Relaxed surfaces of N5Ta6Ag2 (P-3m1)

Miller indices refer to the conventional cell with roughly a = 2.9 Å, c = 21.0 Å. A slab's termination, or an adsorbate's site, needn't be the most stable one. Unless it was free, the lattice is the bulk crystal's, which may come from another functional.

A (0001) slab with O added as an adsorbate (Ag6N15OTa18), relaxed in r2SCAN with the first 33 atoms held:
40
Lattice="0 5.0749 0 -4.395 2.5375 0 0 0 34.1954" pbc="T T F"
Ag -2.93 1.692 6.238
Ag 0 1.692 6.238
Ag -1.465 4.229 6.238
Ta -1.465 0.846 8.658
Ta -2.93 3.383 8.658
Ta 0 3.383 8.658
N 0 0 10.135
N -1.465 2.537 10.135
N -2.93 5.075 10.135
Ta -1.465 0.846 11.554
Ta -2.93 3.383 11.554
Ta 0 3.383 11.554
N 0 0 12.998
N -1.465 2.537 12.998
N -2.93 5.075 12.998
Ta -1.465 0.846 14.436
Ta -2.93 3.383 14.436
Ta 0 3.383 14.436
N 0 0 15.848
N -1.465 2.537 15.848
N -2.93 5.075 15.848
Ta -2.93 1.692 17.259
Ta 0 1.692 17.259
Ta -1.465 4.229 17.259
N 0 0 18.698
N -1.465 2.537 18.698
N -2.93 5.075 18.698
Ta -2.93 1.692 20.141
Ta 0 1.692 20.141
Ta -1.465 4.229 20.141
N 0 0 21.56
N -1.465 2.537 21.56
N -2.93 5.075 21.56
Ta -2.942 1.699 23.033
Ta 0 1.678 23.033
Ta -1.453 4.236 23.033
Ag -1.493 0.862 25.433
Ag -2.904 3.4 25.434
Ag -0.001 3.353 25.434
O 0 0 26.7

A (0001) slab with O added as an adsorbate (Ag6N15OTa18), relaxed in r2SCAN with the first 33 atoms held:
40
Lattice="0 5.0749 0 -4.395 2.5375 0 0 0 34.1954" pbc="T T F"
Ag -2.93 1.692 6.238
Ag 0 1.692 6.238
Ag -1.465 4.229 6.238
Ta -1.465 0.846 8.658
Ta -2.93 3.383 8.658
Ta 0 3.383 8.658
N 0 0 10.135
N -1.465 2.537 10.135
N -2.93 5.075 10.135
Ta -1.465 0.846 11.554
Ta -2.93 3.383 11.554
Ta 0 3.383 11.554
N 0 0 12.998
N -1.465 2.537 12.998
N -2.93 5.075 12.998
Ta -1.465 0.846 14.436
Ta -2.93 3.383 14.436
Ta 0 3.383 14.436
N 0 0 15.848
N -1.465 2.537 15.848
N -2.93 5.075 15.848
Ta -2.93 1.692 17.259
Ta 0 1.692 17.259
Ta -1.465 4.229 17.259
N 0 0 18.698
N -1.465 2.537 18.698
N -2.93 5.075 18.698
Ta -2.93 1.692 20.141
Ta 0 1.692 20.141
Ta -1.465 4.229 20.141
N 0 0 21.56
N -1.465 2.537 21.56
N -2.93 5.075 21.56
Ta -2.93 1.692 23.024
Ta 0 1.692 23.024
Ta -1.465 4.229 23.049
Ag -2.913 3.393 25.45
Ag -0.017 3.393 25.45
Ag -1.465 5.901 25.45
O -1.465 4.229 26.812
